Relaxed structures from a DFT study of these cases:
- an In vacancy with added 2 H near the interface of amorphous Al2O3 on amorphous In3GaZn2O8
- an In vacancy near the interface of amorphous Al2O3 on amorphous In3GaZn2O8

They can include metastable forms and reference structures, such as a clean host or a free molecule. Learned potentials proposed many of the starting structures, and made any amorphous part.

A periodic cell (Al52Ga10H2In29O158Zn20, charge +4, net moment 1 μB), relaxed in r2SCAN:
271
Lattice="11 0 0 0 11 0 0 0 26.1985" pbc="T T T"
In 8.197 3.578 0.193
O 0.349 10.143 0.212
O 7.526 9.464 0.262
In 2.569 3.815 0.607
O 5.564 7.158 0.609
Zn 6.819 0.175 0.812
Zn 3.516 0.414 0.774
Ga 5.727 5.288 1.048
O 5.964 3.212 1.11
O 9.311 5.053 1.143
In 3.507 7.518 1.118
In 9.407 9.193 1.081
O 1.356 7.806 1.199
O 3.859 5.258 1.44
In 0.171 6.091 1.475
Zn 0.138 2.545 1.56
O 9.232 2.618 1.739
O 3.277 9.743 1.742
O 3.29 2.119 1.919
Zn 1.341 9.763 1.949
O 1.069 4.082 2.321
O 9.454 7.525 2.4
O 5.813 0.188 2.467
O 0.86 0.914 2.529
O 8.86 10.725 2.471
In 5.326 2.212 2.789
O 6.545 5.645 2.761
Zn 8.463 5.795 2.756
O 3.971 7.324 3.194
Ga 10.346 0.202 3.447
Zn 4.068 5.231 3.428
Ga 2.328 1.643 3.475
Zn 8.851 2.868 3.596
O 0.206 9.534 3.617
In 4.288 9.553 3.569
O 0.588 6.599 3.665
O 7.167 2.073 3.932
O 9.447 4.612 4.076
Ga 10.191 7.804 4.12
In 7.263 10.786 4.091
O 4.691 3.583 4.24
O 6.171 9.004 4.168
O 3.487 0.438 4.293
Zn 2.346 7.202 4.321
In 0.657 4.52 4.371
In 6.368 6.964 4.508
O 10.061 1.607 4.557
O 1.769 2.655 4.922
O 2.656 5.365 4.885
O 8.518 7.207 5.002
O 2.918 8.835 5.228
Zn 1.147 9.593 5.363
O 8.813 10.242 5.53
In 6.306 2.98 5.628
O 6.834 5.093 5.765
O 6.289 0.556 5.896
O 10.824 8.195 5.914
Zn 4.269 0.579 6.035
In 8.949 5.106 6.091
In 3.172 3.928 6.206
O 5.084 7.072 6.182
In 9.223 1.098 6.395
O 0.1 4.919 6.374
Zn 1.179 1.667 6.544
O 4.546 2.417 6.659
O 8.107 2.989 6.77
In 8.844 8.481 6.797
O 1.143 10.742 6.883
Zn 0.389 6.664 7.069
In 3.838 8.356 7.114
Zn 5.796 5.707 7.3
O 10.578 2.104 7.521
O 9.339 6.539 7.674
O 4.344 10.389 7.69
O 2.163 2.859 7.774
In 6.475 10.838 7.838
O 1.786 7.841 7.894
O 7.17 8.88 7.995
O 4.25 4.737 8.103
Ga 0.962 9.543 8.233
O 8.449 0.478 8.323
In 4.068 2.593 8.722
In 8.042 2.535 8.822
O 10.235 9.218 8.879
O 6.055 1.703 8.951
In 0.416 3.116 9.078
O 6.611 5.923 9.077
Zn 8.621 5.669 9.239
O 4.331 8.039 9.247
O 9.37 3.923 9.683
In 6.551 8.013 9.786
O 1.914 9.751 9.843
Zn 2.32 7.638 9.866
In 4.065 10.143 9.901
O 3.382 1.153 10.133
In 4.801 5.343 10.077
In 9.39 10.994 10.13
O 10.873 1.414 10.34
O 1.887 3.709 10.411
Ga 10.232 8.056 10.388
O 8.573 7.237 10.476
Zn 1.52 0.529 10.617
O 0.62 6.909 10.626
O 4.719 3.37 10.706
O 6.073 9.927 10.692
O 8.037 1.587 10.857
Zn 6.059 1.861 10.957
O 3.201 6.325 11.14
O 6.045 6.523 11.538
O 10.003 9.551 11.549
Ga 3.097 2.672 11.571
In 1.406 5.237 11.833
In 9.251 2.883 11.899
H 3.728 6.643 11.9
Zn 8.096 6.306 12.148
O 3.716 9.528 12.106
O 2.118 1.175 12.387
O 10.831 4.001 12.448
H 4.299 8.773 12.431
O 7.951 4.477 12.541
O 5.326 1.318 12.645
Zn 5.781 10.436 12.597
O 2.892 3.999 12.84
O 5.284 6.673 12.782
O 5.39 8.007 13.215
O 10.013 1.375 13.286
Ga 9.908 9.061 13.326
O 8.557 7.761 13.356
In 2.291 9.781 13.522
Ga 0.814 1.514 13.622
O 0.653 8.423 13.688
O 0.939 5.717 13.99
Ga 5.89 2.124 14.176
Al 10.958 4.278 14.176
O 5.695 3.95 14.259
Al 7.542 4.253 14.253
O 7.713 2.432 14.421
Zn 3.83 4.429 14.366
O 6.308 10.288 14.495
In 7.032 8.307 14.641
O 1.198 0.027 14.665
O 0.905 2.926 14.764
O 9.394 4.573 14.936
Al 0.712 7.147 14.931
O 9.42 9.961 14.855
In 9.141 1.095 15.22
O 7.26 5.818 15.287
O 3.002 9.258 15.472
O 5.213 1.522 15.832
O 4.001 5.854 15.781
O 10.151 7.279 15.783
Al 8.946 5.974 15.964
O 5.54 7.684 16.045
Al 3.619 7.668 16.119
Al 6.101 10.989 16.143
O 1.905 6.927 16.179
O 3.015 3.558 16.252
Al 9.727 8.977 16.325
Al 1.828 10.485 16.289
Al 5.735 5.841 16.361
Al 1.2 2.644 16.541
O 8.04 8.453 16.619
O 7.747 0.383 16.716
O 10.357 2.072 16.703
Al 2.308 5.198 16.667
O 2.069 1.138 16.846
Al 4.525 2.833 16.909
O 0.283 9.675 16.929
O 0.612 4.351 16.998
O 5.711 4.176 17.153
O 5.448 9.851 17.339
Al 9.716 3.553 17.453
O 8.835 5.126 17.492
Al 6.52 8.276 17.529
O 7.983 2.853 17.843
O 3.8 7.795 17.931
O 6.588 6.389 17.965
Al 7.216 4.442 18.12
O 2.582 10.214 18.106
Al 7.852 1.176 18.314
O 4.198 2.015 18.411
O 2.51 5.34 18.415
Al 4.106 9.454 18.421
Al 2.515 1.132 18.681
O 1.39 2.595 18.724
Al 0.795 9.609 18.672
Al 2.663 6.968 19.012
Al 1.088 4.394 19.095
O 6.436 0.559 19.188
O 10.157 3.496 19.218
O 1.29 8.007 19.189
O 9.299 0.854 19.316
O 6.785 8.556 19.261
O 10.111 9.098 19.268
O 0.809 0.224 19.504
Al 10.854 1.843 19.504
O 10.997 5.755 19.477
Al 7.178 6.81 19.701
Al 5.041 1.532 19.937
O 7.471 4.743 19.871
Al 10.623 7.449 19.94
Al 9.397 5.049 20.027
O 8.884 6.821 20.058
O 4.507 9.375 20.173
O 3.338 0.853 20.348
Al 6.351 9.995 20.347
Al 9.424 10.351 20.268
O 3.419 6.787 20.57
O 5.867 2.844 20.924
O 1.83 4.314 20.867
O 5.9 6.401 20.873
O 7.941 10.225 21.115
O 0.422 1.917 21.232
Al 6.075 4.649 21.301
Al 4.802 7.762 21.341
Al 0.924 0.207 21.437
O 5.521 0.374 21.423
O 2.034 9.842 21.541
Al 3.748 10.48 21.513
Al 2.925 5.493 21.647
O 0.127 7.435 21.646
O 9.754 4.678 21.729
O 10.39 10.419 21.718
O 6.152 8.779 21.976
Al 1.359 3.099 22.067
O 4.339 4.564 22.193
Al 6.408 1.717 22.254
Al 1.677 8.17 22.406
Al 0.134 5.777 22.571
O 3.598 8.33 22.589
O 8.1 2.152 22.706
Al 7.555 9.504 22.68
O 7.133 4.788 22.802
O 1.91 6.332 22.803
Al 8.69 3.885 22.897
O 2.753 2.392 22.952
O 0.684 4.071 23.309
O 3.912 10.91 23.328
O 0.951 0.437 23.436
Al 10.465 10.017 23.425
Al 4.106 3.393 23.498
O 9.005 8.883 23.472
O 5.548 2.36 23.687
O 7.002 10.972 23.654
Al 2.585 0.882 23.884
O 0.737 8.82 23.882
O 10.133 5.975 24.005
O 5.007 6.458 23.998
Al 8.308 1.187 24.232
Al 6.546 5.772 24.182
Al 4.097 7.889 24.212
Al 5.336 10.751 24.366
Al 9.306 7.405 24.466
O 9.769 0.284 24.578
O 9.259 3.565 24.554
O 7.579 7.102 24.813
O 5.343 9.061 24.832
Al 10.968 4.106 24.902
O 3.981 3.401 25.279
Al 0.44 0.717 25.355
O 2.792 8.045 25.366
O 2.265 0.785 25.572
Al 5.608 2.541 25.593
O 6.555 4.67 25.566
Al 1.006 8.45 25.648
O 7.42 1.748 25.668
O 5.125 0.738 25.84
O 0.287 2.458 25.813
Al 6.542 8.185 25.805
O 10.243 7.831 25.894
O 1.025 5.034 26.004

A periodic cell (Al52Ga10H2In29O158Zn20, charge +4, net moment 1 μB), relaxed in r2SCAN:
271
Lattice="11 0 0 0 11 0 0 0 26.1985" pbc="T T T"
In 8.209 3.572 0.197
O 0.362 10.134 0.22
O 7.537 9.456 0.265
In 2.577 3.802 0.604
O 5.58 7.151 0.63
Zn 6.832 0.167 0.812
Zn 3.53 0.395 0.781
O 5.969 3.2 1.105
Ga 5.735 5.279 1.059
In 3.518 7.502 1.131
In 9.416 9.184 1.084
O 9.314 5.044 1.169
O 1.364 7.793 1.215
O 3.864 5.245 1.442
In 0.174 6.081 1.484
Zn 0.143 2.547 1.556
O 9.242 2.613 1.742
O 3.279 9.726 1.75
O 3.285 2.109 1.914
Zn 1.345 9.754 1.958
O 1.075 4.074 2.335
O 9.443 7.517 2.404
O 5.803 0.169 2.459
O 0.851 0.913 2.527
O 8.851 10.717 2.473
In 5.326 2.196 2.774
O 6.54 5.624 2.78
Zn 8.454 5.789 2.776
O 3.977 7.298 3.209
Ga 10.341 0.205 3.437
Zn 4.049 5.196 3.432
Ga 2.313 1.657 3.472
Zn 8.852 2.856 3.597
O 0.184 9.526 3.614
In 4.277 9.544 3.582
O 0.57 6.582 3.677
O 7.168 2.065 3.916
O 9.435 4.597 4.099
Ga 10.171 7.787 4.125
In 7.25 10.775 4.076
O 4.673 3.546 4.224
O 6.151 8.992 4.203
O 3.437 0.42 4.284
Zn 2.336 7.177 4.31
In 0.638 4.504 4.386
In 6.332 6.942 4.527
O 10.05 1.588 4.572
O 1.751 2.647 4.934
O 2.64 5.345 4.891
O 8.494 7.185 5.003
O 2.896 8.811 5.216
Zn 1.131 9.576 5.346
In 6.282 2.968 5.608
O 8.748 10.24 5.566
O 6.216 0.58 5.833
O 6.8 5.071 5.79
O 10.797 8.18 5.921
Zn 4.19 0.636 6.018
In 8.914 5.085 6.109
O 5.066 7.034 6.214
In 3.125 3.947 6.263
In 9.204 1.089 6.411
O 0.074 4.89 6.402
Zn 1.157 1.643 6.545
O 4.531 2.447 6.686
O 8.075 2.956 6.786
In 8.817 8.459 6.794
O 1.118 10.716 6.864
Zn 0.344 6.641 7.086
In 3.812 8.341 7.095
Zn 5.731 5.633 7.337
O 10.569 2.021 7.573
O 4.29 10.404 7.625
O 9.281 6.513 7.693
In 6.427 10.826 7.731
O 2.13 2.826 7.783
O 1.759 7.826 7.886
O 7.129 8.88 7.963
O 4.152 4.747 8.142
Ga 0.906 9.516 8.208
O 8.38 0.461 8.337
In 7.948 2.51 8.844
In 4.042 2.616 8.756
O 10.168 9.213 8.847
O 5.992 1.627 9.002
In 0.391 3.115 9.086
O 6.529 5.797 9.123
O 4.366 8.126 9.213
Zn 8.571 5.626 9.273
O 9.32 3.873 9.678
In 6.506 7.911 9.682
Zn 2.195 7.514 9.829
O 1.824 9.756 9.818
In 3.948 10.162 9.791
O 3.335 1.143 10.136
In 9.424 10.996 10.093
In 4.633 5.395 10.186
O 10.835 1.444 10.398
O 1.886 3.636 10.418
Ga 10.134 8.038 10.364
H 6.639 10.721 10.441
O 8.469 7.236 10.46
Zn 1.472 0.522 10.629
O 0.451 6.836 10.554
O 6.033 9.986 10.62
O 4.698 3.371 10.739
O 7.986 1.547 10.889
Zn 6.04 1.976 11.062
O 3.078 6.384 11.069
O 5.969 6.694 11.523
O 9.952 9.535 11.534
Ga 3.068 2.628 11.591
In 1.47 5.257 11.814
In 9.267 2.876 11.881
H 3.9 8.521 12
O 3.664 9.478 12.022
Zn 8.006 6.345 12.18
O 2.112 1.085 12.413
O 10.863 3.999 12.41
O 7.936 4.477 12.511
O 5.169 7.301 12.582
O 5.295 1.245 12.691
Zn 5.503 10.338 12.823
O 2.88 3.935 12.863
O 5.905 8.395 13.045
O 10.013 1.369 13.299
Ga 9.942 9.026 13.315
O 8.673 7.673 13.43
In 2.274 9.784 13.501
Ga 0.811 1.493 13.644
O 0.683 8.407 13.676
O 0.977 5.698 13.999
Al 10.987 4.266 14.136
Ga 5.905 2.078 14.212
O 5.708 3.916 14.221
Al 7.553 4.234 14.233
Zn 3.861 4.446 14.336
O 7.723 2.419 14.43
O 6.395 10.395 14.621
O 1.188 0.006 14.686
In 7.203 8.437 14.717
O 0.919 2.917 14.763
O 9.423 4.553 14.898
Al 0.742 7.13 14.925
O 9.419 9.913 14.862
In 9.143 1.078 15.234
O 7.289 5.784 15.281
O 3.049 9.272 15.441
O 4.044 5.87 15.757
O 10.194 7.262 15.807
O 5.239 1.548 15.894
Al 8.986 5.946 15.927
O 5.599 7.711 16.01
Al 3.664 7.679 16.102
O 1.945 6.941 16.171
Al 6.142 0.037 16.25
O 3.031 3.573 16.254
Al 5.777 5.863 16.338
Al 1.868 10.487 16.292
Al 9.785 8.958 16.357
Al 1.221 2.648 16.538
O 10.378 2.07 16.71
Al 2.33 5.209 16.656
O 8.099 8.469 16.694
O 7.805 0.394 16.781
O 2.099 1.144 16.847
Al 4.54 2.87 16.929
O 0.329 9.672 16.939
O 0.634 4.352 17.011
O 5.735 4.201 17.15
O 5.477 9.852 17.385
Al 9.742 3.554 17.459
O 8.864 5.127 17.473
Al 6.543 8.277 17.546
O 8.007 2.869 17.867
O 3.835 7.796 17.921
O 6.614 6.405 17.963
Al 7.242 4.463 18.11
O 2.615 10.218 18.106
Al 7.894 1.202 18.361
O 4.217 2.046 18.431
O 2.536 5.345 18.407
Al 4.127 9.448 18.44
Al 2.543 1.143 18.684
O 1.415 2.597 18.732
Al 0.831 9.615 18.681
Al 2.695 6.969 19.005
Al 1.111 4.398 19.084
O 6.461 0.575 19.202
O 10.185 3.503 19.225
O 1.325 8.012 19.195
O 6.803 8.554 19.284
O 10.145 9.104 19.273
O 9.332 0.868 19.357
O 0.842 0.227 19.513
Al 10.886 1.85 19.517
O 0.025 5.761 19.481
Al 7.205 6.811 19.71
Al 5.064 1.545 19.945
O 7.493 4.761 19.868
Al 10.652 7.453 19.944
Al 9.424 5.055 20.031
O 8.913 6.827 20.063
O 4.526 9.375 20.19
Al 9.451 10.349 20.28
O 3.367 0.856 20.351
Al 6.373 9.998 20.359
O 3.447 6.787 20.565
O 5.897 2.851 20.933
O 1.855 4.315 20.865
O 5.927 6.406 20.888
O 7.965 10.221 21.125
O 0.448 1.916 21.245
Al 6.098 4.655 21.306
Al 4.823 7.766 21.347
Al 0.948 0.206 21.446
O 5.545 0.38 21.433
Al 3.772 10.491 21.518
Al 2.947 5.495 21.641
O 2.062 9.844 21.552
O 9.773 4.678 21.734
O 0.151 7.439 21.651
O 10.417 10.412 21.727
O 6.167 8.785 21.993
Al 1.386 3.102 22.068
O 4.36 4.567 22.194
Al 6.429 1.724 22.261
Al 1.701 8.168 22.413
Al 0.155 5.777 22.572
O 3.616 8.312 22.602
O 8.121 2.147 22.717
Al 7.577 9.499 22.689
O 7.155 4.785 22.81
O 1.93 6.326 22.802
Al 8.711 3.882 22.903
O 2.776 2.39 22.956
O 0.704 4.069 23.312
O 3.932 10.907 23.334
O 0.972 0.433 23.447
Al 10.488 10.01 23.433
Al 4.125 3.397 23.501
O 9.027 8.878 23.479
O 5.569 2.365 23.693
O 7.021 10.961 23.667
Al 2.607 0.881 23.891
O 0.759 8.813 23.893
O 10.154 5.973 24.007
O 5.019 6.439 24.028
Al 8.324 1.176 24.24
Al 6.566 5.765 24.192
Al 4.108 7.871 24.224
Al 5.353 10.734 24.371
Al 9.323 7.4 24.472
O 9.788 0.277 24.586
O 9.277 3.568 24.562
O 7.595 7.1 24.818
O 5.349 9.048 24.846
Al 10.986 4.102 24.901
O 3.994 3.395 25.28
Al 0.46 0.71 25.36
O 2.803 8.026 25.38
O 2.284 0.775 25.579
Al 5.617 2.527 25.595
O 6.578 4.673 25.582
O 7.436 1.739 25.674
Al 1.019 8.438 25.658
O 5.138 0.727 25.84
O 0.311 2.454 25.811
Al 6.552 8.173 25.814
O 10.257 7.82 25.904
O 1.032 5.028 26.014

A periodic cell (Al52Ga10H2In29O158Zn20, charge +4, net moment 1 μB), relaxed in r2SCAN:
271
Lattice="11 0 0 0 11 0 0 0 26.1985" pbc="T T T"
O 0.322 10.077 0.225
In 8.201 3.576 0.308
O 7.528 9.483 0.265
O 5.529 7.167 0.623
In 2.561 3.772 0.657
Zn 6.883 0.225 0.81
Zn 3.563 0.358 0.781
O 5.963 3.222 1.148
O 9.247 5.121 1.132
Ga 5.714 5.292 1.068
In 3.468 7.484 1.135
In 9.4 9.145 1.061
O 1.318 7.75 1.19
O 3.84 5.238 1.452
In 0.121 6.038 1.452
Zn 0.106 2.432 1.636
O 9.213 2.423 1.73
O 3.262 9.699 1.761
O 3.28 2.062 1.931
Zn 1.327 9.729 1.966
O 1.037 4.004 2.319
O 5.827 0.159 2.448
O 9.444 7.516 2.393
O 8.854 10.654 2.494
O 0.857 0.812 2.582
In 5.317 2.172 2.799
O 6.515 5.643 2.785
Zn 8.439 5.789 2.777
O 3.945 7.283 3.208
Zn 4.067 5.199 3.444
Ga 10.31 0.12 3.517
Ga 2.329 1.572 3.493
Zn 8.85 2.806 3.56
O 0.205 9.461 3.635
In 4.264 9.496 3.589
O 0.563 6.527 3.655
O 7.158 2.032 3.95
O 9.425 4.552 4.077
Ga 10.193 7.756 4.104
In 7.241 10.747 4.093
O 4.681 3.547 4.247
O 6.139 8.973 4.228
O 3.528 0.404 4.307
Zn 2.317 7.142 4.327
In 0.631 4.455 4.375
O 10.061 1.578 4.577
In 6.338 6.925 4.551
O 1.758 2.594 4.926
O 2.62 5.305 4.876
O 8.511 7.144 4.974
O 2.897 8.776 5.233
Zn 1.133 9.533 5.376
O 8.865 10.213 5.463
In 6.3 2.944 5.636
O 6.808 5.056 5.789
O 10.819 8.119 5.919
O 6.329 0.53 5.953
Zn 4.285 0.553 6.06
In 8.925 5.06 6.09
In 3.149 3.882 6.206
O 5.019 6.977 6.196
In 9.154 1.073 6.389
O 0.079 4.839 6.408
Zn 1.153 1.592 6.536
O 4.547 2.396 6.675
In 8.839 8.442 6.738
O 8.108 2.975 6.785
O 1.163 10.671 6.89
Zn 0.36 6.598 7.091
In 3.828 8.328 7.114
Zn 5.723 5.6 7.322
O 10.566 1.951 7.567
O 9.305 6.492 7.675
O 4.286 10.368 7.697
O 2.136 2.802 7.756
O 7.121 8.783 7.829
O 1.763 7.793 7.924
In 6.417 10.778 7.909
O 4.154 4.717 8.127
Ga 0.929 9.484 8.238
O 8.389 0.447 8.326
In 4.056 2.607 8.738
In 7.979 2.51 8.835
O 10.177 9.21 8.858
O 6.023 1.73 9.006
In 0.387 3.146 9.003
O 6.545 5.751 9.111
Zn 8.593 5.617 9.243
O 4.371 8.04 9.219
In 6.544 7.864 9.599
O 9.35 3.879 9.668
Zn 2.246 7.464 9.852
O 1.795 9.753 9.878
In 3.933 10.077 9.928
O 3.352 1.148 10.12
O 6.147 10.004 10.133
In 9.43 10.996 10.073
In 4.637 5.393 10.158
O 10.805 1.486 10.381
O 1.845 3.637 10.398
O 8.497 7.221 10.446
Ga 10.155 8.037 10.36
Zn 1.471 0.614 10.489
O 0.478 6.853 10.605
O 4.683 3.38 10.757
H 6.645 10.532 10.771
O 8.01 1.541 10.894
Zn 6.051 1.982 11.04
O 3.094 6.321 11.1
Ga 3.051 2.638 11.541
O 6.025 6.683 11.521
O 9.941 9.534 11.542
In 9.316 2.867 11.838
In 1.466 5.237 11.815
O 3.764 9.679 12.044
Zn 8.059 6.322 12.153
O 2.03 1.112 12.341
O 10.856 4.021 12.45
O 7.968 4.464 12.519
O 5.354 7.444 12.513
O 5.401 1.269 12.719
O 6.181 8.558 12.74
O 2.835 3.874 12.883
Zn 5.25 10.379 13.026
In 2.127 9.866 13.127
O 10.023 1.371 13.322
Ga 9.906 9.019 13.31
O 8.694 7.621 13.473
Ga 0.821 1.519 13.646
O 0.672 8.445 13.673
O 1 5.702 14.041
Ga 5.92 2.126 14.243
O 5.715 3.96 14.247
Al 7.582 4.253 14.24
Al 10.995 4.281 14.173
Zn 3.843 4.417 14.32
O 7.728 2.449 14.498
O 1.309 10.983 14.623
In 7.164 8.445 14.669
O 0.913 2.913 14.785
O 9.375 9.933 14.843
O 6.15 10.313 14.761
O 9.43 4.571 14.936
Al 0.742 7.159 14.912
In 9.168 1.12 15.251
O 7.295 5.805 15.276
O 3.226 9.292 15.447
H 4.082 9.76 15.376
O 4.036 5.836 15.776
O 10.209 7.293 15.819
O 5.239 1.579 15.925
Al 8.983 5.989 15.935
O 5.579 7.699 15.975
O 1.968 7.017 16.148
Al 3.698 7.596 16.149
O 3.013 3.585 16.27
Al 5.787 5.837 16.323
Al 9.757 8.98 16.342
Al 1.829 10.542 16.275
Al 6.143 0.087 16.354
Al 1.233 2.681 16.562
Al 2.298 5.228 16.647
O 10.393 2.084 16.733
O 8.069 8.469 16.653
O 7.829 0.402 16.787
O 2.104 1.166 16.84
O 0.322 9.701 16.896
Al 4.526 2.899 16.952
O 0.615 4.394 16.959
O 5.739 4.205 17.161
Al 9.755 3.599 17.429
O 5.438 9.842 17.398
O 8.86 5.167 17.482
Al 6.53 8.272 17.538
O 8.024 2.896 17.849
O 6.596 6.422 17.947
O 3.844 7.775 17.949
Al 7.245 4.478 18.117
O 2.607 10.209 18.052
Al 7.909 1.238 18.364
O 4.206 2.072 18.446
O 2.51 5.364 18.399
Al 4.101 9.436 18.466
Al 2.54 1.166 18.694
O 1.422 2.634 18.7
Al 0.828 9.637 18.656
Al 2.68 6.97 19.037
Al 1.1 4.42 19.116
O 6.45 0.604 19.151
O 10.207 3.533 19.191
O 1.324 8.04 19.179
O 10.138 9.133 19.232
O 6.792 8.568 19.271
O 9.339 0.89 19.351
O 0.02 5.799 19.444
O 0.859 0.255 19.475
Al 10.888 1.872 19.496
Al 7.19 6.822 19.714
O 7.49 4.793 19.861
Al 10.641 7.48 19.927
Al 5.072 1.575 19.962
Al 9.419 5.08 19.993
O 8.905 6.855 20.042
O 4.51 9.381 20.198
O 3.363 0.868 20.345
Al 6.36 10.012 20.349
Al 9.442 10.364 20.263
O 3.415 6.795 20.603
O 1.827 4.336 20.89
O 5.909 6.422 20.89
O 5.901 2.875 20.952
O 7.954 10.247 21.098
O 0.457 1.927 21.217
Al 6.099 4.67 21.342
O 5.557 0.411 21.4
Al 4.812 7.774 21.385
Al 0.947 0.22 21.45
O 2.06 9.856 21.533
Al 3.772 10.513 21.515
O 0.137 7.463 21.631
O 9.82 4.657 21.654
Al 2.917 5.51 21.693
O 10.413 10.419 21.703
O 6.151 8.828 21.994
Al 1.343 3.118 22.089
O 4.339 4.584 22.222
Al 6.475 1.737 22.298
Al 1.678 8.185 22.413
Al 0.084 5.79 22.559
O 3.584 8.323 22.615
O 8.142 2.291 22.711
Al 7.546 9.59 22.691
O 7.159 4.864 22.833
O 1.857 6.326 22.834
O 2.737 2.419 22.988
Al 8.787 4.085 22.986
O 0.622 4.058 23.344
O 3.952 10.944 23.307
O 0.974 0.445 23.414
Al 10.445 10.024 23.416
Al 4.108 3.405 23.524
O 8.976 8.919 23.474
O 7.022 0.092 23.615
O 5.557 2.395 23.7
O 9.802 5.918 23.793
Al 2.606 0.876 23.885
O 0.727 8.834 23.877
O 4.983 6.481 24.016
Al 6.521 5.795 24.223
Al 4.095 7.925 24.242
Al 8.438 1.407 24.256
Al 9.22 7.406 24.431
Al 5.375 10.811 24.366
O 9.798 0.315 24.572
O 9.306 3.412 24.621
O 5.338 9.113 24.842
O 7.521 7.141 24.851
Al 0.042 3.856 24.974
O 3.968 3.395 25.306
Al 0.483 0.614 25.373
O 2.775 8.04 25.378
O 2.301 0.629 25.56
Al 5.628 2.577 25.608
O 6.549 4.656 25.581
Al 0.985 8.412 25.64
O 7.427 1.786 25.684
O 5.143 0.77 25.849
O 10.235 7.765 25.824
Al 6.506 8.222 25.841
O 0.4 2.332 25.881
O 0.983 4.952 25.997
